Relaxed point defects in Nd23Zr5N24Al6 (P-3m1)

Each is one defect in a periodic cell, named by the atoms that it adds and removes. Nearby atoms may have rearranged, and its site needn't be the most stable one. Unless it was free, the lattice is the bulk crystal's, which may come from another functional.

One Al vacancy (Al17N72Nd69Zr15), relaxed in r2SCAN:
173
Lattice="0 0 -22.5115 10.7142 6.1858 -22.5115 10.7142 -6.1858 22.5115" pbc="T T T"
N 10.72 6.181 -40.786
Nd 8.954 5.162 -39.26
Nd 12.477 5.164 -39.271
Al 10.701 3.68 -33.753
Nd 8.929 3.078 -31.082
Nd 12.533 3.108 -31.058
N 10.725 2.039 -29.781
N 3.574 2.06 -29.773
N 14.305 2.204 -29.654
N 8.815 5.067 -29.654
N 7.147 2.197 -29.631
Nd 10.72 4.146 -28.266
Zr 7.158 4.109 -28.18
N 5.5 3.175 -26.874
N 8.786 3.179 -26.878
N 12.641 3.169 -26.876
N 15.926 3.173 -26.878
N 10.718 6.179 -26.744
Nd 12.524 5.138 -25.353
Nd 3.572 2.061 -25.334
Nd 7.141 2.083 -25.342
Nd 10.717 2.061 -25.336
Nd 14.288 2.084 -25.35
Nd 8.911 5.142 -25.35
N 1.913 1.101 -23.761
N 5.233 1.103 -23.762
N 9.054 1.103 -23.762
N 12.375 1.102 -23.76
N 16.2 1.101 -23.761
N 10.718 3.978 -23.761
N 7.148 4.12 -23.718
Zr 17.857 0.011 -22.51
Zr 5.359 3.093 -22.512
Zr 8.92 3.1 -22.513
Zr 12.49 3.087 -22.51
Zr 16.061 3.097 -22.513
Nd 10.718 6.183 -22.511
N 3.571 2.062 -21.305
N 10.724 2.062 -21.304
N 17.862 2.053 -21.304
N 7.144 2.209 -21.261
N 14.29 2.205 -21.261
N 8.807 5.079 -21.261
N 12.624 5.079 -21.262
Nd 1.809 1.041 -19.676
Nd 5.34 1.041 -19.681
Nd 8.949 1.046 -19.687
Nd 12.486 1.041 -19.673
Nd 16.091 1.041 -19.672
Nd 19.627 1.038 -19.673
Nd 10.715 4.102 -19.672
Nd 14.284 4.121 -19.685
N 7.145 -0.001 -18.292
N 14.293 -0.003 -18.275
N 10.72 0.171 -18.152
N 3.569 0.164 -18.148
N 17.86 0.167 -18.141
N 9.076 3.013 -18.147
N 12.356 3.007 -18.141
N 16.214 3.005 -18.147
Zr 3.585 2.054 -16.852
Zr 10.716 2.058 -16.861
Nd 5.371 -1.027 -16.781
Nd 8.907 -1.018 -16.808
Nd 12.533 -1.024 -16.774
Nd 16.052 -1.016 -16.76
Nd 7.147 2.048 -16.781
Nd 14.292 2.036 -16.749
N 1.894 1.089 -15.375
N 5.23 1.104 -15.402
N 9.021 1.075 -15.388
N 12.368 1.091 -15.372
N 16.178 1.1 -15.359
N 10.708 3.997 -15.359
N 7.165 4.109 -15.233
Nd 3.569 0.017 -13.969
Nd 10.707 0.001 -14.005
Nd 17.855 0.025 -13.968
Nd 12.477 3.082 -13.968
Nd 8.962 3.044 -13.936
Nd 7.078 0.037 -13.789
Nd 14.269 0.006 -13.61
Al 7.689 -1.93 -11.251
Al 2.261 -1.255 -11.268
Al 5.092 -1.333 -11.257
Al 11.958 -1.265 -11.267
Al 16.503 -1.33 -11.268
Al 19.207 -1.222 -11.268
Al 9.088 0.492 -11.251
Al 4.933 1.276 -11.258
Al 11.858 1.31 -11.251
Al 7.272 2.443 -11.257
Al 14.233 2.535 -11.268
Al 14.236 -2.518 -11.241
Al 16.449 1.264 -11.242
Nd 14.274 0.006 -8.893
Nd 7.05 0.054 -8.732
Nd 5.37 -3.086 -8.571
Nd 8.95 -3.064 -8.511
Nd 12.472 -3.077 -8.539
Nd 16.088 -3.077 -8.543
Nd 3.566 -0.023 -8.543
Nd 10.7 -0.033 -8.511
Nd 17.86 -0.036 -8.547
N 7.167 -4.122 -7.269
N 10.71 -3.996 -7.135
N 1.886 -1.088 -7.148
N 5.242 -1.103 -7.12
N 9.001 -1.073 -7.135
N 12.387 -1.092 -7.135
N 16.171 -1.089 -7.148
Nd 16.055 1.015 -5.755
Zr 3.592 -2.068 -5.668
Nd 7.139 -2.04 -5.726
Nd 14.289 -2.035 -5.749
Nd 1.764 1.014 -5.749
Nd 5.366 1.026 -5.726
Nd 8.908 1.023 -5.726
Nd 12.534 1.021 -5.741
Nd 19.668 1.006 -5.741
Zr 10.725 -2.068 -5.628
N 9.081 -3.014 -4.36
N 12.35 -3.006 -4.366
N 3.571 -0.165 -4.362
N 10.722 -0.172 -4.36
N 17.861 -0.16 -4.364
N 7.146 -0.002 -4.224
N 14.294 0 -4.233
Nd 7.145 -4.126 -2.824
Nd 10.716 -4.107 -2.83
Nd 5.338 -1.04 -2.831
Nd 8.949 -1.043 -2.828
Nd 12.487 -1.041 -2.83
Nd 16.097 -1.043 -2.841
N 7.144 -2.207 -1.25
N 8.805 -5.082 -1.249
N 14.288 -2.207 -1.25
N 3.578 -2.065 -1.206
N 10.716 -2.063 -1.207
Zr 8.932 -3.095 0
Zr 12.505 -3.096 0.002
Zr 3.572 -0.002 0
Nd 7.144 -0.001 -0.001
Zr 10.718 -0.002 0
Nd 14.29 -0.001 0
N 10.716 -3.982 1.248
N 9.056 -1.105 1.249
N 12.378 -1.103 1.248
N 16.199 -1.1 1.25
N 5.231 -1.105 1.251
Nd 7.141 -2.087 2.824
Nd 10.719 -2.065 2.819
Nd 14.288 -2.087 2.836
Nd 17.858 -2.059 2.826
N 8.783 -3.184 4.36
N 12.637 -3.172 4.36
N 15.928 -3.173 4.363
Nd 10.725 -4.156 5.737
Zr 7.148 -4.124 5.65
N 8.81 -5.071 7.139
N 7.151 -2.164 7.123
N 14.289 -2.184 7.137
N 3.595 -2.074 7.279
N 10.722 -2.067 7.251
Nd 8.924 -3.087 8.506
Nd 12.534 -3.113 8.548
Nd 16.055 -3.099 8.542
Nd 5.416 -3.098 8.576
Nd 10.701 -6.175 8.901
Al 10.646 -3.538 11.244
Al 12.87 -4.884 11.271
Al 8.366 -4.739 11.26
Nd 10.703 -6.179 13.618
